Relaxed crystal structures

AcPdGa3 (Cmcm), relaxed in r2SCAN:
{"group": "Cmcm", "cell": {"a": 6.498, "b": 10.566, "c": 6.06}, "sites": [["Ac", "4c", 0, 0.2339, 0.25], ["Pd", "4c", 0, 0.8971, 0.25], ["Ga", "4c", 0, 0.6529, 0.25], ["Ga", "8e", 0.2767, 0, 0]]}

SrPdGa (Pnma), relaxed in r2SCAN:
{"group": "Pnma", "cell": {"a": 7.568, "b": 4.656, "c": 7.604}, "sites": [["Sr", "4c", 0.0134, 0.25, 0.6889], ["Pd", "4c", 0.3245, 0.25, 0.409], ["Ga", "4c", 0.1753, 0.25, 0.0863]]}

CaPdGa (Pnma), relaxed in r2SCAN:
{"group": "Pnma", "cell": {"a": 7.293, "b": 4.534, "c": 7.307}, "sites": [["Ca", "4c", 0.0091, 0.25, 0.6899], ["Pd", "4c", 0.332, 0.25, 0.417], ["Ga", "4c", 0.1874, 0.25, 0.0942]]}

BaPd2Ga2 (I4/mmm), relaxed in r2SCAN:
{"group": "I4/mmm", "cell": {"a": 4.456, "c": 11.149}, "sites": [["Ba", "2a", 0, 0, 0], ["Pd", "4d", 0, 0.5, 0.25], ["Ga", "4e", 0, 0, 0.3541]]}

BaPd2Ga2 (C2/c), relaxed in r2SCAN:
{"group": "C2/c", "cell": {"a": 11.881, "b": 4.646, "c": 9.197, "beta": 117.68}, "sites": [["Ba", "4a", 0, 0, 0], ["Pd", "8f", 0.2518, 0.0909, 0.8574], ["Ga", "8f", 0.1642, 0.5813, 0.851]]}

RaPd2Ga2 (C2/c), relaxed in r2SCAN:
{"group": "C2/c", "cell": {"a": 12.559, "b": 4.66, "c": 9.21, "beta": 116.41}, "sites": [["Ra", "4a", 0, 0, 0], ["Pd", "8f", 0.251, 0.0955, 0.8553], ["Ga", "8f", 0.1762, 0.5863, 0.8602]]}

BaPd2Ga2 (I4/mmm), relaxed in PBEsol:
{"group": "I4/mmm", "cell": {"a": 4.443, "c": 10.68}, "sites": [["Ba", "2a", 0, 0, 0], ["Pd", "4d", 0, 0.5, 0.25], ["Ga", "4e", 0, 0, 0.3599]]}

BaPd2Ga2 (P21/c), relaxed in r2SCAN:
{"group": "P2_1/c", "cell": {"a": 8.495, "b": 6.711, "c": 8.071, "beta": 94.08}, "sites": [["Ba", "4e", 0.2341, 0.892, 0.4956], ["Pd", "4e", 0.6303, 0.9047, 0.1042], ["Pd", "4e", 0.851, 0.6724, 0.327], ["Ga", "4e", 0.5552, 0.6577, 0.3076], ["Ga", "4e", 0.9275, 0.9281, 0.1285]]}

BaPd2Ga2 (P4/nmm), relaxed in r2SCAN:
{"group": "P4/nmm", "origin": 2, "cell": {"a": 4.495, "c": 10.531}, "sites": [["Ba", "2c", 0.25, 0.25, 0.7477], ["Ga", "2a", 0.75, 0.25, 0], ["Pd", "2c", 0.25, 0.25, 0.1249], ["Pd", "2b", 0.75, 0.25, 0.5], ["Ga", "2c", 0.25, 0.25, 0.385]]}
